Relaxed structures from a DFT study of an adatom of Zr on free-standing monolayer 1T-ZrSe2

They can include metastable forms and reference structures, such as a clean host or a free molecule. Learned potentials proposed many of the starting structures, and made any amorphous part.

A slab (Se72Zr37, net moment 2 μB), relaxed in HSE06:
109
Lattice="22.7534 0 0 -11.3767 19.705 0 0 0 19" pbc="T T F"
Se 1.9 1.097 7.427
Se 5.684 1.09 7.423
Se 9.487 1.09 7.423
Se 13.271 1.097 7.428
Se 3.786 4.377 7.422
Se 7.586 4.379 7.417
Se 11.385 4.377 7.423
Se 1.884 7.671 7.437
Se 5.687 7.67 7.422
Se 9.484 7.67 7.423
Se 13.287 7.671 7.438
Se 7.586 10.943 7.427
Se -3.791 17.501 7.438
Se 7.586 17.516 7.427
Se 17.1 1.059 7.512
Se 20.825 1.06 7.511
Se -0.02 4.366 7.458
Se 15.191 4.366 7.458
Se 18.962 4.356 7.483
Se -1.907 7.66 7.459
Se 17.078 7.659 7.459
Se -3.791 10.947 7.459
Se -0.002 10.959 7.458
Se 3.794 10.972 7.457
Se 11.377 10.972 7.458
Se 15.173 10.959 7.459
Se -5.697 14.224 7.459
Se -1.887 14.224 7.459
Se 1.917 14.243 7.482
Se 13.254 14.243 7.483
Se 5.703 14.278 7.511
Se 9.468 14.279 7.512
Se -7.605 17.505 7.458
Se 0.022 17.505 7.458
Se 3.84 17.505 7.511
Se 11.331 17.505 7.511
Zr 0.044 0.026 8.963
Zr 15.126 0.025 8.963
Zr 1.897 3.301 9.004
Zr 5.691 3.285 8.981
Zr 9.48 3.285 8.982
Zr 13.275 3.301 9.005
Zr 17.075 3.253 9.045
Zr 20.85 3.254 9.045
Zr -0.007 6.565 9.004
Zr 3.79 6.57 8.974
Zr 7.586 6.567 8.982
Zr 11.381 6.57 8.975
Zr 15.178 6.564 9.005
Zr 18.962 6.555 9.036
Zr 5.674 9.844 9.004
Zr 9.497 9.844 9.005
Zr -5.688 9.853 9.021
Zr -1.895 9.852 9.02
Zr 1.896 9.861 9.004
Zr 13.275 9.861 9.005
Zr -3.791 13.138 9.02
Zr 0.012 13.143 9.035
Zr 7.586 13.084 8.961
Zr 15.158 13.144 9.036
Zr 3.815 13.159 9.045
Zr 11.356 13.159 9.045
Zr -5.695 16.416 9.005
Zr -1.889 16.416 9.005
Zr 1.925 16.429 9.045
Zr 13.243 16.43 9.045
Zr -7.57 19.697 9.004
Zr -3.792 19.702 8.975
Zr -0.013 19.697 9.005
Zr 5.779 16.474 9.116
Zr 9.39 16.474 9.117
Zr 7.586 19.599 9.119
Se 7.585 2.19 10.54
Se 5.689 5.474 10.54
Se 9.482 5.474 10.54
Se 0.032 2.2 10.58
Se 3.803 2.196 10.551
Se 11.368 2.196 10.551
Se 15.14 2.2 10.58
Se 18.962 2.172 10.634
Se -1.887 5.473 10.587
Se 1.906 5.482 10.559
Se 13.265 5.481 10.56
Se 17.058 5.473 10.588
Se 3.791 8.747 10.559
Se 7.585 8.746 10.551
Se 11.38 8.746 10.56
Se -3.791 8.759 10.583
Se 0.006 8.755 10.57
Se 15.165 8.755 10.571
Se -5.687 12.042 10.583
Se -1.896 12.042 10.583
Se 1.902 12.036 10.587
Se 5.696 12.011 10.579
Se 9.475 12.011 10.58
Se 13.269 12.036 10.588
Se -7.58 15.334 10.588
Se -3.791 15.332 10.571
Se -0.002 15.334 10.587
Se 3.809 15.335 10.633
Se 11.362 15.336 10.634
Se -9.455 18.632 10.58
Se -5.676 18.615 10.56
Se -1.907 18.615 10.56
Se 1.873 18.632 10.58
Se 7.585 15.121 10.76
Se 5.511 18.713 10.762
Se 9.661 18.714 10.762
Zr 7.586 17.516 11.583

A slab (Se72Zr37), relaxed in HSE06:
109
Lattice="22.7534 0 0 -11.3767 19.705 0 0 0 19" pbc="T T F"
Se 5.669 1.105 7.446
Se 9.483 1.084 7.418
Se 13.295 1.068 7.434
Se 7.557 4.394 7.44
Se 11.363 4.381 7.39
Se 15.168 4.38 7.381
Se 9.45 7.681 7.435
Se 13.265 7.674 7.39
Se 17.1 7.658 7.435
Se 11.351 10.963 7.439
Se 15.18 10.951 7.418
Se -5.678 14.224 7.436
Se 13.255 14.243 7.445
Se -3.781 17.511 7.436
Se 1.874 1.137 7.495
Se 17.098 1.059 7.479
Se 20.816 1.119 7.487
Se 3.775 4.415 7.478
Se 19.01 4.369 7.48
Se -1.888 7.648 7.516
Se 1.879 7.66 7.538
Se 5.659 7.678 7.494
Se -3.767 10.934 7.471
Se -0.003 10.941 7.517
Se 3.779 10.955 7.528
Se 7.557 10.965 7.493
Se -1.878 14.221 7.473
Se 1.9 14.237 7.516
Se 5.682 14.248 7.537
Se 9.441 14.228 7.477
Se -7.599 17.524 7.455
Se 0.024 17.501 7.47
Se 3.81 17.517 7.514
Se 7.574 17.548 7.549
Se 11.33 17.514 7.494
Se -0.032 4.372 7.551
Zr 13.294 3.281 8.949
Zr 17.085 3.273 8.937
Zr 15.183 6.551 8.949
Zr -11.334 19.68 8.913
Zr 3.831 -0.001 9.039
Zr 7.61 0.006 8.985
Zr 11.403 0.009 9.004
Zr 15.217 0.04 9.045
Zr 5.704 3.284 9.034
Zr 9.496 3.288 8.96
Zr 1.927 3.376 9.02
Zr 18.952 6.507 9.047
Zr 7.594 6.566 9.021
Zr 11.387 6.563 8.952
Zr 9.488 9.846 9.02
Zr 13.278 9.837 8.959
Zr 17.071 9.826 9.005
Zr -3.788 13.127 9.018
Zr 11.386 13.123 9.032
Zr 15.177 13.112 8.984
Zr 9.417 16.348 9.018
Zr -9.459 16.388 9.039
Zr -5.677 16.415 8.981
Zr -1.885 16.422 9.017
Zr -0.039 6.54 9.089
Zr 3.798 6.604 9.082
Zr -1.91 9.833 9.081
Zr 1.873 9.853 9.08
Zr 5.681 9.857 9.069
Zr 0 13.137 9.069
Zr 7.556 13.114 9.08
Zr 3.78 13.158 9.079
Zr 1.906 16.443 9.08
Zr 5.694 16.47 9.086
Zr 19.048 0.07 9.19
Zr 20.841 3.175 9.191
Se 11.372 2.208 10.532
Se 9.501 5.468 10.541
Se 13.268 5.476 10.512
Se 11.392 8.744 10.541
Se 15.15 8.753 10.532
Se 3.824 2.188 10.581
Se 7.608 2.185 10.553
Se 15.121 2.23 10.562
Se 5.706 5.47 10.6
Se 17.006 5.496 10.563
Se -3.826 8.754 10.601
Se -0.012 8.754 10.647
Se 3.791 8.761 10.648
Se 7.598 8.751 10.594
Se -5.703 12.043 10.562
Se 1.885 12.049 10.642
Se 5.686 12.043 10.648
Se 9.493 12.029 10.599
Se 13.288 12.024 10.553
Se -1.917 12.051 10.614
Se -7.57 15.32 10.565
Se -3.803 15.333 10.566
Se -0.018 15.341 10.614
Se 3.79 15.339 10.646
Se 11.394 15.299 10.579
Se -9.495 18.619 10.565
Se -5.676 18.601 10.565
Se -1.903 18.623 10.561
Se 1.883 18.642 10.6
Se 0.148 2.164 10.749
Se 18.717 2.331 10.744
Se -1.922 5.464 10.681
Se 1.898 5.455 10.655
Se 7.602 15.334 10.653
Se 9.577 18.495 10.748
Se 5.684 18.638 10.68
Zr 20.77 1.145 11.619

A slab (Se72Zr37, net moment 4 μB), relaxed in HSE06:
109
Lattice="22.7534 0 0 -11.3767 19.705 0 0 0 19" pbc="T T F"
Se 1.919 1.108 7.417
Se 5.69 1.097 7.433
Se 9.48 1.097 7.433
Se 13.251 1.108 7.418
Se -0.007 4.374 7.447
Se 3.794 4.38 7.435
Se 7.585 4.38 7.429
Se 11.376 4.38 7.435
Se 15.176 4.374 7.447
Se -1.904 7.661 7.445
Se 1.893 7.666 7.434
Se 5.688 7.663 7.431
Se 9.481 7.663 7.431
Se 13.277 7.666 7.434
Se 17.073 7.661 7.445
Se -3.792 10.946 7.428
Se 7.585 10.924 7.416
Se -0.002 10.955 7.444
Se 3.794 10.955 7.442
Se 11.376 10.955 7.442
Se 15.171 10.954 7.444
Se -5.693 14.226 7.442
Se -1.891 14.226 7.442
Se -7.592 17.513 7.445
Se -3.792 17.512 7.434
Se 0.008 17.513 7.445
Se 17.091 1.084 7.49
Se 20.832 1.084 7.489
Se 18.961 4.367 7.472
Se 1.907 14.238 7.466
Se 13.263 14.238 7.466
Se 5.685 14.258 7.484
Se 9.485 14.258 7.484
Se 3.814 17.5 7.486
Se 11.356 17.499 7.485
Se 7.585 17.516 7.565
Zr 0.084 0.048 8.934
Zr 15.085 0.047 8.935
Zr 7.584 13.042 8.934
Zr 7.585 0.002 8.992
Zr 11.34 -0.002 9.014
Zr -1.88 3.305 9.032
Zr 1.911 3.32 9.015
Zr 5.697 3.293 9.004
Zr 9.473 3.293 9.004
Zr 13.258 3.32 9.016
Zr 17.05 3.303 9.033
Zr -3.792 6.573 9.017
Zr -0.003 6.586 9.002
Zr 3.794 6.571 8.995
Zr 7.585 6.564 9.003
Zr 11.375 6.571 8.995
Zr 15.173 6.586 9.002
Zr 1.883 9.847 8.999
Zr 5.67 9.824 9.012
Zr 9.5 9.824 9.012
Zr 13.287 9.847 8.999
Zr -5.682 9.854 9.007
Zr -1.902 9.854 9.006
Zr -7.581 13.13 9.01
Zr -3.792 13.124 9.004
Zr -0.003 13.13 9.009
Zr 3.784 13.111 9.027
Zr 11.385 13.11 9.027
Zr -9.457 16.421 9.027
Zr -5.677 16.407 8.996
Zr -1.907 16.407 8.996
Zr 1.873 16.421 9.027
Zr -7.548 19.703 9.014
Zr 18.962 0.027 9.079
Zr 5.661 16.403 9.075
Zr 9.508 16.403 9.074
Se 0.03 2.188 10.566
Se 3.8 2.193 10.569
Se 7.585 2.185 10.562
Se 11.369 2.193 10.569
Se 15.14 2.188 10.567
Se 18.961 2.2 10.627
Se -1.89 5.479 10.585
Se 1.9 5.483 10.57
Se 5.686 5.475 10.564
Se 9.484 5.475 10.565
Se 13.269 5.483 10.57
Se 17.06 5.48 10.586
Se 3.786 8.748 10.567
Se 7.585 8.749 10.572
Se 11.383 8.748 10.568
Se -3.792 8.757 10.573
Se -0.001 8.758 10.58
Se 15.17 8.758 10.581
Se -5.688 12.04 10.573
Se -1.896 12.04 10.573
Se 1.892 12.033 10.581
Se 5.703 12.016 10.566
Se 9.466 12.016 10.565
Se 13.277 12.033 10.582
Se -7.575 15.326 10.578
Se -3.792 15.323 10.574
Se -0.009 15.326 10.578
Se 3.781 15.318 10.624
Se 11.388 15.318 10.624
Se -9.465 18.634 10.564
Se -5.677 18.606 10.566
Se -1.907 18.606 10.566
Se 1.881 18.634 10.565
Se 7.585 15.148 10.697
Se 5.533 18.696 10.7
Se 9.637 18.696 10.699
Zr 7.586 17.515 11.584

A slab (Se72Zr37), relaxed in HSE06:
109
Lattice="22.7534 0 0 -11.3767 19.705 0 0 0 19" pbc="T T F"
Se 1.902 1.085 7.423
Se 5.689 1.085 7.428
Se 9.491 1.089 7.442
Se 13.268 1.098 7.446
Se -0.018 4.364 7.441
Se 3.791 4.372 7.414
Se 7.592 4.374 7.423
Se 11.387 4.374 7.441
Se -1.906 7.659 7.447
Se 1.886 7.669 7.421
Se 5.693 7.667 7.413
Se 9.49 7.667 7.427
Se 13.284 7.669 7.448
Se 7.596 10.946 7.421
Se -0.001 10.959 7.447
Se 3.796 10.972 7.441
Se -3.791 17.503 7.449
Se 7.6 17.506 7.444
Se 17.087 1.063 7.513
Se 20.832 1.062 7.493
Se 15.182 4.365 7.469
Se 18.959 4.357 7.476
Se 17.072 7.661 7.458
Se -3.795 10.949 7.456
Se 11.381 10.97 7.462
Se 15.17 10.961 7.466
Se -5.699 14.224 7.466
Se -1.89 14.227 7.459
Se 1.915 14.245 7.476
Se 13.257 14.241 7.487
Se 5.704 14.271 7.493
Se 9.482 14.274 7.5
Se -7.602 17.501 7.463
Se 0.019 17.512 7.469
Se 3.832 17.513 7.515
Se 11.341 17.494 7.501
Zr 0.038 -0.002 8.965
Zr 15.104 0.038 8.979
Zr 1.893 3.289 8.992
Zr 5.685 3.286 8.981
Zr 9.475 3.288 9
Zr 13.267 3.311 9.029
Zr 17.074 3.272 9.045
Zr 20.862 3.26 9.036
Zr -3.786 6.559 9.025
Zr 0 6.564 8.992
Zr 3.792 6.569 8.961
Zr 7.581 6.57 8.98
Zr 11.375 6.577 8.989
Zr 15.176 6.574 9.01
Zr -5.688 9.854 9.022
Zr -1.893 9.852 9.01
Zr 1.9 9.855 8.992
Zr 5.683 9.853 8.991
Zr 9.491 9.851 9.002
Zr 13.271 9.868 9.014
Zr -3.793 13.137 9.022
Zr 0.012 13.138 9.026
Zr 3.817 13.145 9.036
Zr 7.605 13.105 8.962
Zr 15.156 13.145 9.047
Zr 11.35 13.167 9.043
Zr -5.702 16.415 9.014
Zr -1.897 16.413 9.011
Zr 1.912 16.42 9.046
Zr 13.233 16.429 9.043
Zr -7.578 19.697 9.003
Zr -3.8 19.702 8.99
Zr -0.026 19.697 9.029
Zr 5.748 16.452 9.079
Zr 9.384 16.477 9.149
Zr 7.587 19.64 9.075
Se 3.799 2.196 10.549
Se 1.907 5.482 10.544
Se 5.685 5.476 10.537
Se 3.791 8.745 10.544
Se 7.583 8.75 10.548
Se 0.033 2.209 10.569
Se 7.579 2.191 10.551
Se 11.366 2.196 10.572
Se 15.149 2.195 10.591
Se 18.967 2.174 10.621
Se -1.884 5.475 10.576
Se 9.477 5.479 10.55
Se 13.269 5.486 10.575
Se 17.065 5.475 10.588
Se -3.786 8.757 10.577
Se 0.009 8.753 10.558
Se 11.376 8.751 10.567
Se 15.168 8.755 10.577
Se -5.684 12.04 10.588
Se -1.892 12.037 10.577
Se 1.902 12.031 10.576
Se 5.69 12.003 10.569
Se 9.472 12.015 10.585
Se 13.266 12.036 10.594
Se -7.583 15.335 10.595
Se -3.789 15.328 10.578
Se 0 15.326 10.589
Se 3.81 15.329 10.623
Se 11.366 15.332 10.647
Se -9.462 18.631 10.586
Se -5.682 18.615 10.568
Se -1.908 18.609 10.576
Se 1.882 18.626 10.592
Se 7.564 15.117 10.749
Se 9.648 18.734 10.749
Se 5.549 18.694 10.758
Zr 7.609 17.5 11.587

A slab (Se72Zr37, charge -1, net moment 1 μB), relaxed in r2SCAN+rVV10:
109
Lattice="22.7573 0 0 -11.3786 19.7084 0 0 0 19" pbc="T T F"
Se 5.676 1.099 7.435
Se 9.469 1.089 7.415
Se 13.278 1.086 7.399
Se 17.074 1.093 7.403
Se 7.569 4.384 7.43
Se 11.372 4.385 7.403
Se 15.182 4.384 7.401
Se 9.472 7.679 7.432
Se 13.275 7.681 7.419
Se 17.089 7.677 7.44
Se 11.369 10.961 7.439
Se 0 17.495 7.436
Se 11.365 17.528 7.443
Se 1.868 1.081 7.511
Se 20.907 1.076 7.484
Se 0.003 4.367 7.5
Se 3.77 4.374 7.479
Se 18.998 4.373 7.452
Se -1.879 7.663 7.483
Se 1.886 7.664 7.494
Se 5.671 7.676 7.466
Se 0.004 10.946 7.49
Se -3.786 10.958 7.478
Se 3.789 10.958 7.494
Se 7.58 10.972 7.481
Se 15.173 10.977 7.466
Se -5.705 14.243 7.497
Se -1.9 14.223 7.476
Se 1.907 14.22 7.481
Se 5.703 14.238 7.499
Se 9.481 14.264 7.513
Se 13.264 14.265 7.511
Se -7.62 17.512 7.508
Se -3.816 17.504 7.462
Se 3.817 17.494 7.45
Se 7.626 17.489 7.483
Zr 3.804 0.02 9.001
Zr 11.384 -0.001 8.965
Zr 5.682 3.287 9.016
Zr 9.483 3.281 8.97
Zr 13.283 3.281 8.952
Zr 17.084 3.275 8.977
Zr 3.786 6.56 9.041
Zr 7.586 6.571 8.996
Zr 11.383 6.572 8.973
Zr 15.175 6.567 8.968
Zr 18.969 6.553 9.023
Zr -1.899 9.849 9.05
Zr 5.694 9.865 9.042
Zr 9.478 9.862 9.02
Zr 13.277 9.863 9.01
Zr 17.061 9.856 9.023
Zr 0.003 13.144 9.049
Zr 11.367 13.122 9.008
Zr -1.901 16.429 9.018
Zr 1.912 16.429 9.019
Zr 5.738 16.448 9.05
Zr -3.799 19.703 9.005
Zr 3.809 19.701 8.976
Zr 7.592 19.706 8.958
Zr 1.881 3.243 9.062
Zr 20.866 3.23 9.05
Zr -0.003 6.546 9.071
Zr 1.899 9.853 9.06
Zr -3.803 13.145 9.053
Zr 3.811 13.154 9.069
Zr 7.613 13.173 9.062
Zr 15.15 13.158 9.065
Zr -5.717 16.434 9.063
Zr 9.574 16.47 9.138
Zr 13.209 16.462 9.083
Zr 11.385 19.604 9.142
Se 11.386 2.193 10.529
Se 15.165 2.194 10.532
Se 9.492 5.469 10.544
Se 13.276 5.466 10.531
Se 3.821 2.197 10.613
Se 7.602 2.195 10.559
Se 18.926 2.201 10.584
Se -1.912 5.464 10.608
Se 1.904 5.468 10.62
Se 5.704 5.474 10.585
Se 17.052 5.47 10.554
Se 7.593 8.747 10.586
Se 11.382 8.743 10.563
Se 15.17 8.74 10.566
Se -3.804 8.751 10.593
Se -0.004 8.759 10.62
Se 3.801 8.755 10.611
Se -5.692 12.036 10.608
Se -1.898 12.046 10.61
Se 1.895 12.049 10.619
Se 5.698 12.042 10.62
Se 9.488 12.018 10.616
Se 13.278 12.007 10.604
Se -7.599 15.338 10.646
Se -3.787 15.338 10.606
Se 0.001 15.344 10.59
Se 3.793 15.348 10.607
Se -5.654 18.631 10.6
Se -1.881 18.626 10.562
Se 1.892 18.63 10.552
Se 5.659 18.642 10.583
Se -0.003 2.172 10.661
Se 7.599 15.341 10.66
Se 9.291 18.722 10.742
Se 11.4 15.147 10.773
Se -9.307 18.688 10.769
Zr 11.357 17.537 11.601

A slab (Se72Zr37, charge -1, net moment 1 μB), relaxed in HSE06:
109
Lattice="22.7534 0 0 -11.3767 19.705 0 0 0 19" pbc="T T F"
Se 5.668 1.098 7.444
Se 9.466 1.089 7.42
Se 13.274 1.085 7.402
Se 17.077 1.088 7.405
Se 7.565 4.383 7.437
Se 11.368 4.385 7.406
Se 15.179 4.383 7.402
Se 9.468 7.679 7.438
Se 13.271 7.68 7.422
Se 17.085 7.675 7.44
Se 11.364 10.965 7.447
Se 0 17.492 7.439
Se 1.86 1.082 7.517
Se 20.911 1.077 7.487
Se 0.004 4.366 7.505
Se 3.767 4.374 7.486
Se 18.997 4.372 7.452
Se -1.878 7.661 7.484
Se 1.885 7.662 7.498
Se 5.669 7.675 7.472
Se 0.004 10.945 7.49
Se -3.785 10.957 7.477
Se 3.788 10.957 7.497
Se 7.577 10.972 7.486
Se 15.169 10.976 7.465
Se -5.705 14.241 7.498
Se -1.901 14.221 7.477
Se 1.907 14.217 7.483
Se 5.702 14.235 7.505
Se 9.474 14.268 7.518
Se 13.261 14.27 7.516
Se -7.625 17.506 7.514
Se -3.818 17.501 7.464
Se 3.817 17.488 7.452
Se 7.627 17.479 7.487
Se 11.36 17.527 7.459
Zr 13.283 3.279 8.949
Zr 3.777 0.013 8.999
Zr 11.382 -0.002 8.964
Zr 20.864 3.223 9.05
Zr 5.677 3.283 9.016
Zr 9.48 3.28 8.972
Zr 17.086 3.267 8.971
Zr 3.783 6.559 9.043
Zr 7.582 6.57 8.999
Zr 11.38 6.571 8.973
Zr 15.173 6.565 8.965
Zr 18.966 6.551 9.02
Zr -1.899 9.848 9.046
Zr 5.691 9.865 9.043
Zr 9.476 9.863 9.018
Zr 13.272 9.867 9.006
Zr 17.058 9.855 9.018
Zr -3.805 13.144 9.05
Zr 0.002 13.142 9.045
Zr 11.358 13.144 9.003
Zr -1.902 16.426 9.016
Zr 1.914 16.426 9.018
Zr 5.744 16.446 9.05
Zr -3.805 19.699 9.003
Zr 3.818 19.696 8.97
Zr 7.619 19.686 8.952
Zr 1.879 3.238 9.065
Zr -0.005 6.544 9.072
Zr 1.897 9.852 9.059
Zr 3.811 13.153 9.07
Zr 7.614 13.175 9.066
Zr 15.142 13.159 9.063
Zr -5.721 16.434 9.062
Zr 13.193 16.467 9.106
Zr 9.587 16.477 9.172
Zr 11.381 19.584 9.176
Se 11.385 2.193 10.524
Se 15.163 2.193 10.524
Se 9.491 5.468 10.542
Se 13.274 5.465 10.525
Se 17.047 5.468 10.546
Se 1.892 18.629 10.544
Se 3.817 2.195 10.61
Se 7.599 2.194 10.556
Se 18.921 2.2 10.575
Se -1.915 5.465 10.603
Se 1.902 5.469 10.619
Se 5.702 5.473 10.583
Se 7.592 8.746 10.583
Se 11.38 8.744 10.558
Se 15.165 8.739 10.557
Se -3.805 8.751 10.586
Se -0.006 8.76 10.615
Se 3.798 8.755 10.609
Se -5.692 12.033 10.6
Se -1.899 12.044 10.603
Se 1.891 12.047 10.614
Se 5.695 12.04 10.619
Se 9.488 12.018 10.611
Se 13.274 12.006 10.595
Se -7.593 15.332 10.645
Se -3.786 15.335 10.6
Se 0 15.341 10.584
Se 3.79 15.347 10.602
Se -5.656 18.629 10.593
Se -1.882 18.623 10.555
Se 5.659 18.64 10.574
Se -0.006 2.18 10.666
Se 7.59 15.336 10.665
Se 9.286 18.721 10.743
Se 11.4 15.142 10.78
Se -9.306 18.682 10.777
Zr 11.35 17.534 11.598

A slab (Se72Zr37, charge -2), relaxed in r2SCAN+rVV10:
109
Lattice="22.7573 0 0 -11.3786 19.7084 0 0 0 19" pbc="T T F"
Se 5.671 1.085 7.419
Se 9.474 1.077 7.408
Se 13.286 1.078 7.41
Se 17.088 1.085 7.424
Se 7.566 4.381 7.407
Se 11.38 4.38 7.387
Se 15.193 4.381 7.411
Se 9.472 7.682 7.408
Se 13.287 7.682 7.409
Se 11.379 10.972 7.42
Se 1.856 1.085 7.5
Se 20.901 1.083 7.503
Se -0.001 4.371 7.521
Se 3.756 4.375 7.473
Se 19.001 4.375 7.477
Se -1.881 7.668 7.516
Se 1.879 7.668 7.514
Se 5.66 7.682 7.458
Se 17.097 7.681 7.461
Se -0.001 10.949 7.527
Se -3.782 10.961 7.515
Se 3.78 10.962 7.513
Se 7.572 10.984 7.472
Se 15.186 10.984 7.475
Se -5.696 14.238 7.519
Se -1.902 14.218 7.514
Se 1.901 14.219 7.514
Se 5.696 14.238 7.519
Se 9.471 14.275 7.499
Se 13.286 14.275 7.501
Se -7.615 17.489 7.5
Se -3.815 17.489 7.473
Se 0 17.486 7.459
Se 3.815 17.49 7.475
Se 7.616 17.49 7.502
Se 11.379 17.52 7.463
Zr 9.472 3.28 8.943
Zr 13.282 3.281 8.947
Zr 11.378 6.582 8.944
Zr 11.378 0 8.974
Zr 5.665 3.261 8.99
Zr 17.09 3.263 8.995
Zr 3.792 6.551 9.047
Zr 7.586 6.571 8.972
Zr 15.171 6.572 8.975
Zr 5.706 9.864 9.047
Zr 9.492 9.89 8.991
Zr 13.265 9.889 8.992
Zr 11.379 13.184 9.001
Zr -1.912 16.433 9.047
Zr 1.913 16.433 9.049
Zr -7.619 19.688 8.998
Zr -3.825 19.7 8.991
Zr 3.824 19.702 8.994
Zr 7.621 19.69 9.003
Zr 1.885 3.224 9.074
Zr 20.872 3.225 9.077
Zr 0 6.541 9.096
Zr 18.965 6.552 9.051
Zr -1.902 9.851 9.089
Zr 1.904 9.851 9.087
Zr 17.052 9.864 9.051
Zr 0.001 13.146 9.087
Zr -3.817 13.153 9.095
Zr 3.819 13.155 9.094
Zr 7.631 13.179 9.073
Zr 15.125 13.178 9.075
Zr -5.746 16.444 9.073
Zr 5.747 16.447 9.074
Zr 9.576 16.476 9.157
Zr 13.182 16.478 9.158
Zr 11.38 19.599 9.158
Se 7.598 2.198 10.541
Se 11.378 2.203 10.521
Se 15.159 2.197 10.544
Se 9.493 5.469 10.52
Se 13.263 5.469 10.522
Se 11.378 8.746 10.542
Se 3.832 2.203 10.61
Se 18.928 2.202 10.613
Se -1.911 5.464 10.635
Se 1.913 5.464 10.633
Se 5.715 5.468 10.566
Se 17.042 5.468 10.571
Se -3.811 8.75 10.624
Se 3.811 8.749 10.62
Se 7.604 8.742 10.566
Se 15.152 8.742 10.569
Se 0 8.756 10.649
Se -5.707 12.037 10.634
Se -1.9 12.047 10.648
Se 1.9 12.046 10.647
Se 5.706 12.036 10.632
Se 9.489 12.006 10.61
Se 13.268 12.006 10.612
Se -3.795 15.348 10.633
Se 0 15.35 10.621
Se 3.794 15.347 10.633
Se -5.659 18.64 10.61
Se -1.89 18.639 10.568
Se 1.889 18.639 10.569
Se 5.659 18.638 10.612
Se 0.001 2.176 10.682
Se -7.598 15.337 10.682
Se 7.598 15.335 10.681
Se 11.379 15.134 10.774
Se -9.309 18.713 10.774
Se 9.314 18.71 10.775
Zr 11.381 17.52 11.613

A slab (Se72Zr37, charge -2), relaxed in HSE06:
109
Lattice="22.7534 0 0 -11.3767 19.705 0 0 0 19" pbc="T T F"
Se 5.661 1.079 7.425
Se 9.471 1.077 7.411
Se 13.283 1.077 7.411
Se 17.093 1.078 7.425
Se 7.565 4.379 7.411
Se 11.377 4.379 7.39
Se 15.189 4.379 7.41
Se 9.47 7.68 7.411
Se 13.283 7.68 7.41
Se 11.376 10.979 7.425
Se 1.849 1.083 7.5
Se 20.905 1.083 7.499
Se 0 4.368 7.515
Se 3.755 4.372 7.47
Se 18.999 4.372 7.469
Se -1.88 7.665 7.503
Se 1.881 7.664 7.503
Se 5.661 7.679 7.455
Se 17.092 7.679 7.455
Se 0 10.947 7.511
Se -3.783 10.96 7.503
Se 3.783 10.96 7.503
Se 7.571 10.983 7.471
Se 15.182 10.983 7.47
Se -5.697 14.237 7.516
Se -1.902 14.217 7.504
Se 1.903 14.217 7.504
Se 5.698 14.236 7.516
Se 9.466 14.278 7.5
Se 13.287 14.278 7.5
Se -7.618 17.48 7.5
Se -3.816 17.486 7.471
Se 0 17.484 7.456
Se 3.817 17.486 7.47
Se 7.618 17.479 7.5
Se 11.377 17.515 7.477
Zr 9.469 3.278 8.944
Zr 13.283 3.278 8.944
Zr 11.377 6.581 8.943
Zr 11.377 -0.002 8.97
Zr 5.659 3.253 8.984
Zr 17.094 3.253 8.984
Zr 3.79 6.549 9.04
Zr 18.963 6.549 9.039
Zr 7.583 6.569 8.97
Zr 15.17 6.57 8.969
Zr 5.704 9.863 9.039
Zr 9.493 9.894 8.985
Zr 13.26 9.895 8.984
Zr 17.049 9.864 9.039
Zr 11.377 13.218 8.995
Zr -1.914 16.429 9.04
Zr 1.914 16.429 9.04
Zr -7.653 19.664 8.995
Zr -3.834 19.694 8.985
Zr 3.834 19.695 8.984
Zr 7.654 19.665 8.995
Zr 1.883 3.216 9.067
Zr 20.87 3.216 9.067
Zr 0 6.538 9.082
Zr -1.902 9.849 9.069
Zr 1.903 9.849 9.069
Zr 0 13.144 9.07
Zr -3.818 13.151 9.083
Zr 3.819 13.152 9.083
Zr 7.636 13.181 9.068
Zr 15.117 13.182 9.068
Zr -5.754 16.443 9.068
Zr 5.753 16.444 9.068
Zr 9.588 16.482 9.185
Zr 13.165 16.482 9.184
Zr 11.376 19.58 9.184
Se 7.594 2.195 10.534
Se 11.377 2.201 10.515
Se 15.16 2.195 10.533
Se 9.491 5.468 10.515
Se 13.263 5.468 10.515
Se 11.377 8.747 10.534
Se 3.827 2.201 10.598
Se 18.927 2.2 10.598
Se -1.911 5.466 10.618
Se 1.911 5.466 10.619
Se 5.712 5.466 10.556
Se 17.042 5.466 10.555
Se -3.807 8.749 10.605
Se 3.808 8.749 10.606
Se 7.603 8.741 10.556
Se 15.151 8.741 10.556
Se 0 8.757 10.628
Se -5.702 12.032 10.619
Se -1.897 12.042 10.629
Se 1.897 12.042 10.629
Se 5.702 12.032 10.619
Se 9.488 12.006 10.599
Se 13.266 12.006 10.599
Se -3.791 15.342 10.619
Se 0 15.344 10.606
Se 3.791 15.342 10.619
Se -5.661 18.635 10.599
Se -1.891 18.634 10.557
Se 1.891 18.634 10.556
Se 5.661 18.634 10.599
Se 0 2.187 10.679
Se -7.587 15.327 10.68
Se 7.587 15.327 10.681
Se 11.376 15.131 10.777
Se -9.312 18.708 10.776
Se 9.313 18.707 10.777
Zr 11.378 17.515 11.61
